Relaxed structures: In0.25Ga0.75As0.1875Sb0.8125/In0.25Al0.75As on In0.625Al0.375As(001)

Each layer is strained to the substrate's lattice, and an alloy is one quasirandom cell.

A superlattice of the two layers (Al17As28Ga17In14Sb20), relaxed in r2SCAN:
96
Lattice="8.3835 0 0 0 8.3835 0 0 0 35.7503" pbc="T T T"
Ga 8.335 4.218 0.739
Ga 4.237 4.207 0.831
In 0.06 8.363 0.804
Ga 4.157 8.353 0.847
Sb 2.069 4.262 2.272
As 2.188 8.293 2.328
Sb 6.316 4.253 2.402
Sb 6.224 8.331 2.423
In 2.097 2.012 3.883
Ga 2.112 6.356 3.851
Ga 6.29 6.301 4.002
In 6.314 2.093 4.111
Sb 0.039 6.328 5.499
Sb 4.168 6.309 5.501
Sb 4.129 2.064 5.738
Sb 0.087 2.059 5.793
Ga 4.193 4.254 7.101
Ga 0.006 4.285 7.152
Ga 4.113 8.308 7.211
Ga 0.088 8.282 7.26
Sb 2.132 4.319 8.644
As 2.123 8.233 8.649
Sb 6.255 4.234 8.715
Sb 6.271 8.346 8.729
In 2.105 1.999 10.123
Ga 2.201 6.367 10.236
Ga 6.263 2.091 10.254
Ga 6.172 6.301 10.34
Sb 0.031 6.278 11.699
Sb 8.334 2.146 11.827
As 4.15 6.346 11.76
Sb 4.224 2.052 11.882
Ga 4.164 4.34 13.185
Ga 0.023 4.266 13.324
Ga 4.132 8.243 13.37
In 0.088 8.347 13.505
Sb 2.146 4.29 14.836
Sb 6.24 4.335 14.777
As 2.243 8.261 14.966
Sb 6.169 8.268 14.994
In 2.201 2.031 16.451
In 6.206 2.178 16.484
Ga 2.158 6.332 16.486
Ga 6.243 6.228 16.565
Sb 0.016 6.205 18.01
Sb 0.012 2.19 18.123
Sb 4.192 6.272 18.166
Sb 4.201 2.095 18.343
In 8.324 8.36 19.729
Al 4.2 4.227 19.828
Al 8.37 4.224 19.755
Al 4.238 8.336 19.82
As 2.074 4.22 21.072
As 2.167 8.362 21.115
As 6.301 4.207 21.199
As 6.208 8.375 21.303
In 2.099 2.106 22.614
Al 6.278 2.116 22.617
Al 6.283 6.272 22.611
In 2.094 6.284 22.667
As 4.287 2.106 24.081
As 8.282 2.096 24.07
As 4.312 6.278 24.071
As 8.258 6.288 24.069
Al 4.233 4.203 25.393
Al 8.33 4.201 25.399
Al 4.239 8.371 25.396
Al 8.331 8.374 25.399
As 2.101 4.287 26.646
As 2.092 8.288 26.665
As 6.286 0.002 26.803
As 6.27 4.189 26.783
In 2.112 2.106 28.122
Al 6.271 2.106 28.123
Al 2.107 6.274 28.109
Al 6.274 6.277 28.12
As 8.369 6.192 29.429
As 8.269 2.189 29.515
As 4.205 6.295 29.494
As 4.306 2.086 29.582
Al 4.24 4.206 30.859
Al 8.317 4.208 30.897
Al 4.238 8.367 30.897
In 8.322 8.364 30.916
As 2.106 4.181 32.079
As 2.197 0.01 32.229
As 6.251 4.205 32.334
As 6.17 8.374 32.438
In 2.141 2.149 33.715
Al 6.241 2.117 33.745
In 2.141 6.235 33.678
Al 6.24 6.268 33.739
As 8.296 2.181 35.107
As 8.301 6.208 35.061
As 4.271 6.272 35.214
As 4.276 2.1 35.255
